Relaxed structures from a DFT study of these cases:
- MoO2Cl2 adsorbed on a full inhibitor layer of butylphosphonic acid (bound by BuPO3H2 + H* → PC4H10O3* + H2; 5.1 per nm²) on Si(100)-(2×1), with one H on each dimer atom
- the reaction [C4H9O3P]H* + MoO2Cl2 → [C4H9O3P]MoO2Cl* + HCl at a full inhibitor layer of butylphosphonic acid (bound by BuPO3H2 + H* → PC4H10O3* + H2; 5.1 per nm²) on Si(100)-(2×1), with one H on each dimer atom
- the reaction Si-H* + MoO2Cl2 → Si-Cl* + MoHO2Cl at a full inhibitor layer of butylphosphonic acid (bound by BuPO3H2 + H* → PC4H10O3* + H2; 5.1 per nm²) on Si(100)-(2×1), with one H on each dimer atom
- the reaction Si-H* + MoO2Cl2 → Si-MoO2Cl* + HCl at a full inhibitor layer of butylphosphonic acid (bound by BuPO3H2 + H* → PC4H10O3* + H2; 5.1 per nm²) on Si(100)-(2×1), with one H on each dimer atom
- MoO2Cl2 adsorbed on a full inhibitor layer of butylphosphonic acid (bound by BuPO3H2 + H* → PC4H10O3* + H2; 5.1 per nm²), less one molecule per cell, on Si(100)-(2×1), with one H on each dimer atom
- the reaction Si-H* + MoO2Cl2 → Si-Cl* + MoHO2Cl at a full inhibitor layer of butylphosphonic acid (bound by BuPO3H2 + H* → PC4H10O3* + H2; 5.1 per nm²), less one molecule per cell, on Si(100)-(2×1), with one H on each dimer atom
- the reaction Si-H* + MoO2Cl2 → Si-MoO2Cl* + HCl at a full inhibitor layer of butylphosphonic acid (bound by BuPO3H2 + H* → PC4H10O3* + H2; 5.1 per nm²), less one molecule per cell, on Si(100)-(2×1), with one H on each dimer atom

They can include metastable forms and reference structures, such as a clean host or a free molecule. Learned potentials proposed many of the starting structures, and made any amorphous part.

A slab (C24Cl2H78MoO20P6Si56), relaxed in r2SCAN+rVV10 with the first 32 atoms held:
187
Lattice="10.8715 0 0 0 10.8715 0 0 0 35" pbc="T T F"
H 0.806 0.806 6.005
H 6.239 0.804 6
H 1.912 1.912 6.005
H 7.35 1.914 6
H 3.524 3.524 6.005
H 8.957 3.522 6
H 4.63 4.63 6.005
H 10.068 4.632 6
H 0.804 6.239 6
H 6.242 6.242 6.005
H 7.348 7.348 6.005
H 1.914 7.35 6
H 3.522 8.957 6
H 8.959 8.959 6.005
H 4.632 10.068 6
H 10.066 10.066 6.005
Si 0 0 6.928
Si 5.436 0 6.928
Si 2.718 2.718 6.928
Si 8.154 2.718 6.928
Si 0 5.436 6.928
Si 5.436 5.436 6.928
Si 2.718 8.154 6.928
Si 8.154 8.154 6.928
Si 4.077 1.359 8.287
Si 9.513 1.359 8.287
Si 1.359 4.077 8.287
Si 6.795 4.077 8.287
Si 4.077 6.795 8.287
Si 9.513 6.795 8.287
Si 1.359 9.513 8.287
Si 6.795 9.513 8.287
Si 5.457 2.7 9.642
Si 10.84 2.75 9.637
Si 2.693 5.456 9.647
Si 0.023 8.123 9.642
Si 5.424 8.174 9.645
Si 2.749 10.842 9.633
Si 8.136 0.013 9.652
Si 8.164 5.428 9.651
Si 1.36 1.357 10.882
Si 4.077 4.078 10.926
Si 9.515 9.488 10.933
Si 6.793 6.809 10.957
Si 6.797 1.368 11.073
Si 9.501 4.091 11.075
Si 1.345 6.782 11.086
Si 4.094 9.514 11.07
Si 0.016 0.003 12.204
Si 2.706 2.698 12.214
Si 5.419 5.442 12.265
Si 8.179 8.14 12.306
Si 2.734 8.144 12.445
Si 5.44 0.018 12.475
Si 8.142 2.739 12.47
Si 10.853 5.424 12.5
Si 9.609 1.316 13.662
Si 4.002 1.441 13.713
Si 1.415 3.967 13.694
Si 6.703 4.143 13.743
Si 6.883 9.502 13.749
Si 1.354 9.605 13.671
Si 4.114 6.739 13.751
Si 9.454 6.825 13.83
Si 0.502 2.179 14.945
Si 4.893 3.23 14.945
Si 3.165 4.922 14.934
Si 5.938 7.702 14.893
Si 10.445 8.702 14.858
Si 8.763 10.391 14.885
Si 2.246 0.496 14.958
Si 7.579 5.936 14.998
H 0.012 2.517 16.299
H 5.281 2.796 16.306
O 2.453 5.287 16.421
O 5.54 8.255 16.439
O 0.034 8.533 16.488
O 2.803 10.827 16.452
O 8.786 10.783 16.507
O 7.7 5.554 16.619
O 10.373 6.096 16.697
O 8.261 3.134 17.018
O 4.953 5.901 17.043
O 2.621 2.917 17.199
H 0.109 5.09 17.318
H 7.412 2.025 17.406
P 10.265 7.42 17.405
P 4.808 7.326 17.492
O 3.323 7.692 17.526
P 2.159 4.292 17.594
P 7.711 4.374 17.644
O 8.786 7.789 17.628
H 5.626 4.9 17.698
O 7.018 1.141 17.785
P 8.206 0.161 17.936
H 1.881 1.938 17.917
O 0.643 4.342 17.879
P 2.684 0.028 18.018
H 2.927 8.569 18.018
O 6.247 4.18 18.138
H 8.396 8.683 18.083
H 4.469 1.573 18.244
H 5.022 10.787 18.263
O 1.585 1.055 18.387
H 9.743 1.888 18.439
C 4.249 0.583 18.649
O 2.331 9.57 18.613
O 7.76 9.754 18.583
H 10.41 0.296 18.7
H 1.337 7.377 18.693
C 9.522 0.906 18.867
H 8.696 6.01 19.029
H 6.625 7.283 18.967
C 0.278 7.361 18.955
C 5.628 7.735 19.024
H 5.814 8.811 18.975
H 3.997 4.509 19.067
H 9.596 4.493 19.096
C 2.945 4.798 19.121
C 8.594 4.928 19.117
H 2.896 5.885 19.201
H 0.072 6.359 19.346
H 0.227 9.397 19.645
C 10.852 8.404 20.024
C 4.246 0.593 20.182
H 2.179 3.058 20.167
H 5.864 1.993 20.327
C 2.272 4.138 20.329
C 4.937 7.393 20.336
H 3.923 7.809 20.336
H 9.787 8.403 20.284
H 6.353 0.315 20.41
C 9.2 0.99 20.357
H 1.249 4.515 20.426
C 7.881 4.616 20.435
H 6.891 5.082 20.43
H 3.459 1.266 20.545
H 8.262 1.533 20.507
H 7.702 3.541 20.534
H 4.834 6.311 20.453
H 3.99 10.466 20.556
C 5.59 1.021 20.753
H 10.468 2.679 20.753
H 9.031 10.853 20.753
H 1.837 7.844 20.942
H 0.371 1.135 21.011
C 10.301 1.674 21.157
C 0.827 8.118 21.265
H 5.9 9.027 21.345
H 4.06 4.029 21.522
H 8.913 6.171 21.515
H 6.711 7.497 21.543
C 5.719 7.96 21.515
C 3.029 4.391 21.627
C 8.665 5.11 21.646
H 9.622 4.578 21.708
H 1.489 10.117 21.744
H 3.096 5.47 21.799
H 0.423 7.242 21.788
C 0.919 9.307 22.207
C 5.591 1.088 22.273
H 10.798 9.705 22.436
C 9.947 1.749 22.634
H 4.878 1.832 22.638
H 5.313 0.124 22.71
H 6.578 1.352 22.66
H 2.271 2.644 22.664
H 9.04 2.339 22.787
C 2.356 3.724 22.817
C 5.005 7.762 22.844
H 4.024 8.247 22.834
C 7.877 4.921 22.937
H 9.755 0.751 23.038
H 7.461 3.912 22.999
H 1.346 4.118 22.959
H 7.036 5.619 22.988
H 4.844 6.702 23.057
O 8.514 8.573 23.127
H 1.409 9.046 23.148
H 10.743 2.201 23.228
H 2.91 3.889 23.743
H 5.577 8.185 23.672
H 8.5 5.071 23.82
O 10.357 6.994 24.324
Mo 9.179 8.153 24.611
Cl 10.096 9.96 25.586
Cl 7.577 7.297 25.939

A slab (C24Cl2H78MoO20P6Si56), relaxed in r2SCAN+rVV10 with the first 32 atoms held:
187
Lattice="10.8715 0 0 0 10.8715 0 0 0 35" pbc="T T F"
H 0.806 0.806 6.005
H 6.239 0.804 6
H 1.912 1.912 6.005
H 7.35 1.914 6
H 3.524 3.524 6.005
H 8.957 3.522 6
H 4.63 4.63 6.005
H 10.068 4.632 6
H 0.804 6.239 6
H 6.242 6.242 6.005
H 7.348 7.348 6.005
H 1.914 7.35 6
H 3.522 8.957 6
H 8.959 8.959 6.005
H 4.632 10.068 6
H 10.066 10.066 6.005
Si 0 0 6.928
Si 5.436 0 6.928
Si 2.718 2.718 6.928
Si 8.154 2.718 6.928
Si 0 5.436 6.928
Si 5.436 5.436 6.928
Si 2.718 8.154 6.928
Si 8.154 8.154 6.928
Si 4.077 1.359 8.287
Si 9.513 1.359 8.287
Si 1.359 4.077 8.287
Si 6.795 4.077 8.287
Si 4.077 6.795 8.287
Si 9.513 6.795 8.287
Si 1.359 9.513 8.287
Si 6.795 9.513 8.287
Si 5.456 2.7 9.643
Si 10.84 2.75 9.636
Si 2.693 5.455 9.646
Si 0.023 8.123 9.643
Si 5.424 8.175 9.644
Si 2.749 10.843 9.633
Si 8.135 0.013 9.651
Si 8.164 5.428 9.65
Si 1.36 1.359 10.882
Si 4.077 4.079 10.928
Si 9.512 9.488 10.932
Si 6.792 6.809 10.956
Si 6.797 1.366 11.074
Si 9.502 4.09 11.073
Si 1.346 6.782 11.085
Si 4.096 9.515 11.07
Si 0.012 0.005 12.199
Si 2.707 2.699 12.216
Si 5.42 5.446 12.267
Si 8.176 8.139 12.307
Si 2.737 8.143 12.442
Si 5.441 0.017 12.477
Si 8.143 2.739 12.467
Si 10.854 5.423 12.497
Si 9.607 1.317 13.663
Si 4.003 1.44 13.715
Si 1.416 3.969 13.696
Si 6.703 4.143 13.739
Si 1.351 9.605 13.659
Si 4.118 6.744 13.757
Si 9.452 6.822 13.825
Si 6.882 9.499 13.756
Si 10.447 8.698 14.848
Si 2.238 0.492 14.947
Si 0.502 2.18 14.942
Si 4.896 3.23 14.944
Si 3.169 4.924 14.931
Si 5.942 7.701 14.91
Si 8.765 10.389 14.886
Si 7.581 5.929 15.001
H 0.021 2.512 16.301
H 5.292 2.798 16.303
O 2.471 5.3 16.423
O 2.772 10.807 16.443
O 5.553 8.259 16.458
O 0.045 8.52 16.474
O 8.795 10.774 16.511
O 7.712 5.527 16.616
O 10.392 6.079 16.67
O 8.255 3.103 17.017
O 4.966 5.914 17.086
O 2.661 2.933 17.208
H 0.124 5.076 17.296
H 7.415 1.996 17.422
P 10.28 7.399 17.383
P 4.825 7.343 17.524
P 2.18 4.303 17.595
P 7.716 4.348 17.642
O 3.341 7.713 17.562
O 8.799 7.762 17.605
H 5.638 4.903 17.72
O 7.029 1.111 17.809
P 8.223 0.137 17.946
H 1.914 1.958 17.908
O 0.661 4.334 17.867
P 2.66 0.022 18.008
H 2.919 8.583 18.046
O 6.254 4.168 18.144
H 8.413 8.655 18.068
H 4.486 1.517 18.174
H 4.999 10.72 18.254
O 1.593 1.081 18.376
H 9.759 1.865 18.45
C 4.243 0.549 18.617
O 2.275 9.577 18.615
O 7.791 9.724 18.588
H 10.434 0.273 18.684
H 1.342 7.427 18.703
C 9.547 0.878 18.871
C 0.282 7.335 18.939
H 8.711 5.981 19.018
H 6.642 7.304 19.001
H 5.831 8.832 19.008
H 4.002 4.545 19.078
H 9.618 4.469 19.073
C 2.948 4.825 19.126
C 8.614 4.898 19.108
C 5.645 7.756 19.056
H 2.889 5.911 19.199
H 0.128 6.31 19.288
H 0.081 9.335 19.721
C 10.759 8.309 20.04
C 4.239 0.625 20.146
H 5.856 2.031 20.197
H 2.202 3.083 20.182
C 2.28 4.165 20.336
H 9.686 8.231 20.254
H 6.345 0.368 20.433
C 9.251 0.947 20.368
H 1.251 4.529 20.431
C 7.921 4.586 20.437
H 6.917 5.023 20.432
C 4.952 7.411 20.367
H 3.929 7.808 20.359
H 3.446 1.307 20.475
H 8.306 1.473 20.54
H 4.867 6.328 20.489
H 7.777 3.508 20.557
H 3.989 10.515 20.567
C 5.575 1.098 20.699
H 10.489 2.662 20.741
H 9.106 10.807 20.763
H 0.437 1.137 20.973
C 10.356 1.651 21.144
H 1.76 8.088 21.052
C 0.695 8.014 21.3
H 5.859 9.072 21.389
H 4.077 4.106 21.515
H 8.915 6.198 21.456
C 3.038 4.442 21.627
C 8.701 5.136 21.627
H 0.518 6.974 21.603
H 6.717 7.567 21.588
C 5.71 8 21.553
H 9.675 4.636 21.693
H 3.082 5.523 21.794
C 5.548 1.299 22.206
H 0.61 9.984 22.184
C 0.368 8.952 22.448
H 4.823 2.065 22.493
H 6.526 1.612 22.578
C 10.04 1.716 22.632
H 5.275 0.374 22.723
H 2.328 2.682 22.676
H 10.173 8.914 22.691
H 9.077 2.204 22.801
C 2.398 3.763 22.828
C 7.94 4.975 22.936
H 7.008 5.547 22.916
C 4.994 7.774 22.877
H 4.005 8.242 22.867
H 1.384 4.139 22.989
H 9.981 0.708 23.05
H 7.674 3.929 23.112
H 4.85 6.709 23.074
H 10.797 2.266 23.193
H 0.928 8.697 23.35
O 7.766 9.964 23.418
H 2.969 3.935 23.743
H 5.554 8.195 23.714
H 8.526 5.319 23.79
Mo 7.888 10.33 25.051
Cl 7.408 1.625 25.419
O 6.754 9.379 25.837
Cl 9.938 9.794 25.797

A slab (C24Cl2H78MoO20P6Si56), relaxed in r2SCAN+rVV10 with the first 32 atoms held:
187
Lattice="10.8715 0 0 0 10.8715 0 0 0 35" pbc="T T F"
H 0.806 0.806 6.005
H 6.239 0.804 6
H 1.912 1.912 6.005
H 7.35 1.914 6
H 3.524 3.524 6.005
H 8.957 3.522 6
H 4.63 4.63 6.005
H 10.068 4.632 6
H 0.804 6.239 6
H 6.242 6.242 6.005
H 7.348 7.348 6.005
H 1.914 7.35 6
H 3.522 8.957 6
H 8.959 8.959 6.005
H 4.632 10.068 6
H 10.066 10.066 6.005
Si 0 0 6.928
Si 5.436 0 6.928
Si 2.718 2.718 6.928
Si 8.154 2.718 6.928
Si 0 5.436 6.928
Si 5.436 5.436 6.928
Si 2.718 8.154 6.928
Si 8.154 8.154 6.928
Si 4.077 1.359 8.287
Si 9.513 1.359 8.287
Si 1.359 4.077 8.287
Si 6.795 4.077 8.287
Si 4.077 6.795 8.287
Si 9.513 6.795 8.287
Si 1.359 9.513 8.287
Si 6.795 9.513 8.287
Si 5.456 2.7 9.643
Si 10.84 2.75 9.635
Si 2.692 5.456 9.645
Si 0.021 8.123 9.644
Si 5.425 8.174 9.643
Si 2.75 10.842 9.633
Si 8.135 0.013 9.65
Si 8.163 5.43 9.651
Si 1.36 1.358 10.879
Si 4.076 4.081 10.925
Si 9.508 9.487 10.933
Si 6.792 6.812 10.959
Si 6.797 1.364 11.073
Si 9.502 4.091 11.072
Si 1.346 6.781 11.084
Si 4.097 9.513 11.071
Si 0.012 0.004 12.195
Si 2.704 2.702 12.211
Si 5.418 5.445 12.265
Si 8.171 8.145 12.314
Si 2.738 8.14 12.442
Si 5.444 0.012 12.479
Si 8.144 2.738 12.464
Si 10.854 5.423 12.498
Si 9.61 1.317 13.658
Si 4.003 1.44 13.702
Si 1.415 3.968 13.699
Si 6.704 4.142 13.734
Si 1.351 9.603 13.654
Si 4.119 6.742 13.759
Si 9.452 6.824 13.823
Si 6.88 9.5 13.776
Si 2.243 0.492 14.934
Si 0.502 2.176 14.941
Si 4.899 3.223 14.935
Si 3.175 4.916 14.931
Si 5.933 7.699 14.928
Si 10.45 8.698 14.851
Si 8.771 10.396 14.893
Si 7.582 5.928 14.996
H 0.012 2.502 16.299
H 5.289 2.785 16.294
O 2.493 5.275 16.435
O 2.804 10.8 16.419
O 5.515 8.24 16.479
O 0.062 8.5 16.473
O 8.815 10.818 16.511
O 7.741 5.499 16.6
O 10.423 6.055 16.67
O 8.271 3.066 16.975
O 4.998 5.867 17.042
O 2.634 2.883 17.141
H 0.156 5.063 17.31
H 7.412 1.981 17.409
P 10.279 7.379 17.367
O 8.785 7.738 17.526
P 2.199 4.253 17.583
P 7.742 4.31 17.611
P 4.863 7.274 17.551
H 5.662 4.858 17.681
O 3.383 7.612 17.714
O 7.024 1.109 17.818
P 8.214 0.128 17.943
H 1.912 1.912 17.87
O 0.689 4.327 17.891
H 8.397 8.623 17.981
P 2.671 10.851 17.982
O 6.28 4.133 18.119
H 2.937 8.527 18.103
H 5.01 10.66 18.192
H 4.502 1.46 18.255
O 1.608 1.039 18.358
O 7.762 9.693 18.522
C 4.26 0.459 18.622
H 9.719 1.85 18.58
O 2.256 9.531 18.557
H 10.428 0.264 18.65
H 1.276 7.415 18.792
C 9.532 0.827 18.917
H 6.775 7.216 18.908
H 4.055 4.396 19.038
H 9.662 4.451 19.013
C 0.203 7.353 18.969
C 3.006 4.686 19.119
C 8.638 4.821 19.088
H 8.672 5.912 19.086
C 5.765 7.612 19.056
H 5.891 8.697 19.092
H 2.962 5.769 19.249
H 0.003 6.35 19.359
H 0.097 9.385 19.63
C 10.599 8.413 19.958
H 9.506 8.459 19.959
H 2.221 2.899 20.068
C 4.281 0.4 20.154
H 7.788 3.265 20.339
C 2.346 3.963 20.299
H 6.392 0.102 20.358
C 9.294 0.747 20.426
H 5.911 1.783 20.363
C 7.976 4.342 20.383
H 5.074 6.025 20.361
C 5.151 7.116 20.357
H 4.132 7.503 20.445
H 1.336 4.359 20.451
H 6.992 4.808 20.48
H 4.027 10.257 20.483
H 3.501 1.056 20.56
C 5.632 0.792 20.738
H 8.463 1.398 20.715
H 8.985 10.603 20.697
H 0 2.124 20.931
H 2.059 7.105 20.942
H 0.484 0.447 20.965
H 2.238 8.853 21.104
C 10.535 1.125 21.229
H 4.162 3.719 21.426
C 0.212 8.14 21.38
H 6.954 7.107 21.536
C 1.717 7.979 21.501
H 6.125 8.65 21.51
C 3.145 4.101 21.589
H 9.762 4.111 21.57
C 8.815 4.662 21.614
H 9.082 5.726 21.6
C 5.959 7.567 21.571
H 3.251 5.162 21.837
H 10.594 7.232 21.751
H 10.746 8.968 22.016
C 5.634 0.779 22.26
H 2.393 2.299 22.527
H 2.021 7.832 22.539
H 5.329 10.673 22.647
H 6.627 0.997 22.66
C 10.275 1.082 22.728
H 4.94 1.522 22.664
C 2.49 3.365 22.749
H 7.72 3.309 22.908
H 1.487 3.757 22.942
C 8.078 4.342 22.907
C 5.259 7.219 22.878
H 4.284 7.709 22.933
H 9.909 0.097 23.033
H 9.515 1.814 23.016
H 7.205 4.989 23.028
H 5.09 6.143 22.96
H 0.304 1.297 23.305
H 3.068 3.465 23.669
H 5.836 7.532 23.75
H 8.719 4.472 23.781
Cl 8.536 8.177 24.001
O 0.17 6.124 24.1
Mo 10.448 7.452 24.939
Cl 1.126 9.079 25.03
O 10.119 6.926 26.494

A slab (C24ClH77O18P6Si56), relaxed in r2SCAN+rVV10 with the first 32 atoms held:
182
Lattice="10.8715 0 0 0 10.8715 0 0 0 35" pbc="T T F"
H 0.806 0.806 6.005
H 6.239 0.804 6
H 1.912 1.912 6.005
H 7.35 1.914 6
H 3.524 3.524 6.005
H 8.957 3.522 6
H 4.63 4.63 6.005
H 10.068 4.632 6
H 0.804 6.239 6
H 6.242 6.242 6.005
H 7.348 7.348 6.005
H 1.914 7.35 6
H 3.522 8.957 6
H 8.959 8.959 6.005
H 4.632 10.068 6
H 10.066 10.066 6.005
Si 0 0 6.928
Si 5.436 0 6.928
Si 2.718 2.718 6.928
Si 8.154 2.718 6.928
Si 0 5.436 6.928
Si 5.436 5.436 6.928
Si 2.718 8.154 6.928
Si 8.154 8.154 6.928
Si 4.077 1.359 8.287
Si 9.513 1.359 8.287
Si 1.359 4.077 8.287
Si 6.795 4.077 8.287
Si 4.077 6.795 8.287
Si 9.513 6.795 8.287
Si 1.359 9.513 8.287
Si 6.795 9.513 8.287
Si 5.449 2.699 9.642
Si 10.842 2.74 9.634
Si 8.175 5.428 9.642
Si 2.691 5.47 9.65
Si 0.017 8.124 9.64
Si 5.421 8.17 9.65
Si 2.755 10.842 9.633
Si 8.136 0.013 9.658
Si 1.351 1.339 10.883
Si 4.08 4.095 10.923
Si 6.818 6.815 10.948
Si 9.503 9.47 10.941
Si 6.773 1.351 11.075
Si 9.512 4.091 11.061
Si 1.359 6.82 11.092
Si 4.087 9.508 11.081
Si 2.677 2.724 12.184
Si 5.472 5.44 12.247
Si 0.052 10.797 12.207
Si 8.142 8.167 12.345
Si 8.142 2.723 12.425
Si 10.854 5.464 12.466
Si 2.731 8.178 12.502
Si 5.427 10.857 12.5
Si 9.591 1.254 13.553
Si 3.953 1.437 13.653
Si 1.425 4.05 13.668
Si 6.746 4.125 13.732
Si 4.201 6.773 13.714
Si 9.46 6.851 13.807
Si 1.338 9.602 13.817
Si 6.848 9.486 13.863
Si 0.371 2.296 14.802
Si 3.306 4.921 14.801
Si 4.917 3.174 14.865
Si 8.747 10.423 14.941
Si 2.167 0.645 14.978
Si 7.64 5.92 14.989
Si 10.397 8.671 14.983
Si 5.933 7.659 15.069
H 5.097 2.708 16.252
Cl 9.876 2.897 16.264
O 2.986 5.394 16.379
O 8.693 0.056 16.543
O 2.75 0.438 16.543
O 0.541 5.37 16.456
O 8.06 5.402 16.525
O 5.507 8.097 16.649
O 10.794 8.376 16.602
O 1.869 3.274 17.032
O 5.669 5.041 17.016
O 3.072 8.301 17.139
P 1.774 4.768 17.154
H 10.732 5.8 17.159
O 8.409 8.086 17.278
O 6.57 1.167 17.38
H 6.798 2.197 17.499
P 7.071 4.82 17.61
H 5.012 5.709 17.633
H 1.06 2.203 17.705
H 2.544 9 17.708
P 7.798 0.334 17.801
P 4.427 7.934 17.787
P 9.853 7.882 17.779
H 7.864 8.901 17.781
O 7.362 3.386 17.885
P 2.24 0.502 18.029
O 0.884 1.268 18.08
O 10.123 6.455 18.136
O 4.455 6.541 18.353
O 7.356 9.897 18.393
H 8.993 2.215 18.623
H 3.422 2.469 18.556
O 2.046 9.999 18.574
H 4.435 1.063 18.8
C 1.908 5.29 18.86
H 1.814 6.379 18.876
C 8.764 1.226 19.009
C 3.429 1.457 18.967
H 7.091 6.777 18.966
H 10.208 9.906 18.992
H 4.783 10.014 18.958
H 9.717 0.72 19.146
H 2.94 5.074 19.146
C 7.303 5.72 19.137
C 10.26 8.845 19.219
C 4.839 8.954 19.195
H 8.372 5.646 19.354
H 0.45 8.642 19.384
H 5.896 8.752 19.369
H 10.781 4.803 19.544
H 1.11 3.569 19.899
C 0.944 4.65 19.856
H 5.407 5.226 20.045
H 7.014 1.772 20.15
C 8.002 1.332 20.329
C 6.47 5.171 20.295
H 8.397 8.718 20.311
C 3.045 1.448 20.449
H 3.008 8.905 20.354
H 6.707 4.115 20.458
C 9.454 8.476 20.462
C 4.051 8.599 20.461
H 2.016 1.806 20.565
H 9.513 7.395 20.629
H 4.057 7.514 20.603
H 7.83 0.334 20.748
H 3.043 0.42 20.822
H 8.853 3.207 20.914
H 3.978 3.329 20.921
H 4.998 1.934 21.201
C 1.157 5.266 21.238
H 1.057 6.355 21.152
C 8.759 2.196 21.327
C 3.971 2.302 21.305
H 6.609 7.033 21.347
H 9.784 1.818 21.427
H 4.798 10.337 21.506
H 9.958 10.284 21.515
H 2.191 5.083 21.556
C 6.719 5.966 21.572
C 9.969 9.203 21.699
C 4.658 9.266 21.694
H 7.76 5.833 21.889
H 0.149 8.935 21.861
H 5.663 8.864 21.865
H 10.029 4.985 22.022
C 0.191 4.748 22.292
H 0.258 3.662 22.393
H 4.734 5.718 22.403
H 7.052 2.589 22.599
C 8.085 2.241 22.689
C 5.777 5.584 22.703
C 3.562 2.294 22.771
H 8.103 9.163 22.802
H 2.814 9.521 22.803
H 2.555 2.702 22.897
C 9.15 8.877 22.94
C 3.799 9.063 22.933
H 5.906 4.536 22.983
H 8.056 1.246 23.142
H 3.642 7.999 23.129
H 3.557 1.275 23.167
H 9.172 7.804 23.15
H 0.391 5.189 23.27
H 4.24 2.889 23.385
H 8.604 2.909 23.379
H 5.95 6.191 23.595
H 9.526 9.398 23.822
H 4.257 9.502 23.822

A slab (C24ClH77MoO20P6Si56), relaxed in r2SCAN+rVV10 with the first 32 atoms held:
185
Lattice="10.8715 0 0 0 10.8715 0 0 0 35" pbc="T T F"
H 0.806 0.806 6.005
H 6.239 0.804 6
H 1.912 1.912 6.005
H 7.35 1.914 6
H 3.524 3.524 6.005
H 8.957 3.522 6
H 4.63 4.63 6.005
H 10.068 4.632 6
H 0.804 6.239 6
H 6.242 6.242 6.005
H 7.348 7.348 6.005
H 1.914 7.35 6
H 3.522 8.957 6
H 8.959 8.959 6.005
H 4.632 10.068 6
H 10.066 10.066 6.005
Si 0 0 6.928
Si 5.436 0 6.928
Si 2.718 2.718 6.928
Si 8.154 2.718 6.928
Si 0 5.436 6.928
Si 5.436 5.436 6.928
Si 2.718 8.154 6.928
Si 8.154 8.154 6.928
Si 4.077 1.359 8.287
Si 9.513 1.359 8.287
Si 1.359 4.077 8.287
Si 6.795 4.077 8.287
Si 4.077 6.795 8.287
Si 9.513 6.795 8.287
Si 1.359 9.513 8.287
Si 6.795 9.513 8.287
Si 5.454 2.693 9.641
Si 10.84 2.749 9.639
Si 8.164 5.432 9.64
Si 0.021 8.122 9.639
Si 2.75 10.848 9.627
Si 8.137 0.009 9.661
Si 2.697 5.453 9.65
Si 5.425 8.182 9.651
Si 1.358 1.348 10.882
Si 4.075 4.065 10.93
Si 9.521 9.48 10.943
Si 6.813 6.82 10.952
Si 6.782 1.356 11.08
Si 9.488 4.094 11.062
Si 1.352 6.795 11.081
Si 4.098 9.539 11.073
Si 2.699 2.68 12.223
Si 5.45 5.435 12.231
Si 0.029 10.857 12.212
Si 8.179 8.151 12.338
Si 8.127 2.735 12.45
Si 2.73 8.183 12.435
Si 5.431 0.022 12.52
Si 10.845 5.435 12.469
Si 9.595 1.313 13.617
Si 1.37 3.962 13.656
Si 6.708 4.141 13.737
Si 4.15 6.771 13.665
Si 1.365 9.618 13.726
Si 3.981 1.447 13.769
Si 9.483 6.833 13.843
Si 6.881 9.497 13.807
Si 3.131 4.999 14.798
Si 0.443 2.189 14.926
Si 4.837 3.315 14.907
Si 5.959 7.644 14.908
Si 10.443 8.725 14.912
Si 8.773 10.424 14.894
Si 2.185 0.557 15.022
Si 7.638 5.893 15.003
H 10.735 2.357 16.266
H 5.154 2.985 16.307
O 2.416 5.554 16.251
O 5.473 8.103 16.456
O 0.038 8.674 16.546
O 8.794 10.859 16.54
O 2.587 0.147 16.622
O 8.059 2.914 16.586
O 7.927 5.429 16.596
H 6.979 1.866 16.674
O 2.379 3.095 16.701
O 6.517 0.972 16.9
O 0.29 4.482 17.036
O 4.924 5.748 17.112
P 1.828 4.387 17.19
H 2.763 7.125 17.151
O 8.663 7.875 17.347
H 0 5.426 17.356
P 7.805 4.109 17.451
P 4.847 7.178 17.55
P 7.624 0.112 17.578
H 7.977 8.654 17.619
H 5.722 4.763 17.689
O 3.358 7.663 17.718
P 10.155 7.975 17.74
O 7.103 9.631 17.939
H 3.961 2.43 18.035
O 10.784 6.651 18.004
P 2.385 0.647 18.094
O 6.388 4.081 18.097
H 4.717 0.886 18.377
O 1.069 1.183 18.473
C 3.863 1.522 18.624
H 9.459 5.197 18.744
H 9.613 3.46 18.845
C 8.891 4.279 18.88
C 2.314 4.852 18.853
H 2.346 5.942 18.892
H 6.721 7.281 18.908
O 2.614 10.131 18.949
H 9.318 0.981 19.048
H 3.346 4.504 18.967
C 8.224 0.915 19.073
H 7.853 1.939 19.06
C 5.662 7.493 19.097
H 9.916 9.904 19.182
H 5.605 8.563 19.302
C 10.327 8.899 19.257
H 0.532 9.001 19.392
H 1.252 3.285 19.928
H 0.461 4.844 19.914
C 1.434 4.362 20.001
C 3.802 1.815 20.116
H 5.251 5.603 20.055
C 8.162 4.347 20.227
H 6.606 0.124 20.275
C 7.699 0.193 20.322
H 5.906 2.134 20.306
H 7.442 3.534 20.326
H 4.984 3.607 20.272
H 7.566 5.262 20.258
C 5.143 6.67 20.273
H 10.108 7.053 20.335
H 8.63 7.995 20.256
H 8.041 10.029 20.33
H 2.868 2.31 20.382
H 4.076 6.85 20.417
C 9.715 8.071 20.401
H 3.817 0.878 20.681
C 4.984 2.591 20.672
Mo 2.788 9.674 20.743
O 2.22 8.092 20.897
O 4.409 9.645 21.218
H 9.768 3.432 21.315
H 3.152 4.484 21.277
C 2.089 4.736 21.333
H 9.804 5.176 21.322
C 9.13 4.318 21.4
H 2.056 5.823 21.444
H 6.915 6.626 21.488
C 8.098 0.884 21.617
H 7.737 1.914 21.59
C 5.893 7.006 21.559
H 9.191 0.953 21.678
H 5.978 8.091 21.652
C 10.016 8.623 21.787
H 9.721 9.673 21.841
H 0.222 8.601 21.941
Cl 1.632 0.07 22.223
C 4.961 2.597 22.193
H 1.45 2.988 22.457
H 4.994 1.577 22.582
H 4.048 3.057 22.574
H 5.809 3.141 22.61
C 1.49 4.075 22.567
H 5.111 5.355 22.733
H 6.459 0.046 22.756
C 7.538 0.184 22.847
C 8.456 4.337 22.766
H 0.477 4.424 22.763
C 5.21 6.441 22.794
H 8.273 7.797 22.799
H 7.89 3.422 22.946
H 7.767 5.177 22.862
H 9.72 6.797 22.912
H 4.204 6.857 22.9
C 9.359 7.828 22.905
H 7.976 10.066 22.979
H 2.089 4.298 23.453
H 9.192 4.422 23.569
H 5.767 6.675 23.704
H 7.73 0.758 23.756
H 9.587 8.263 23.881
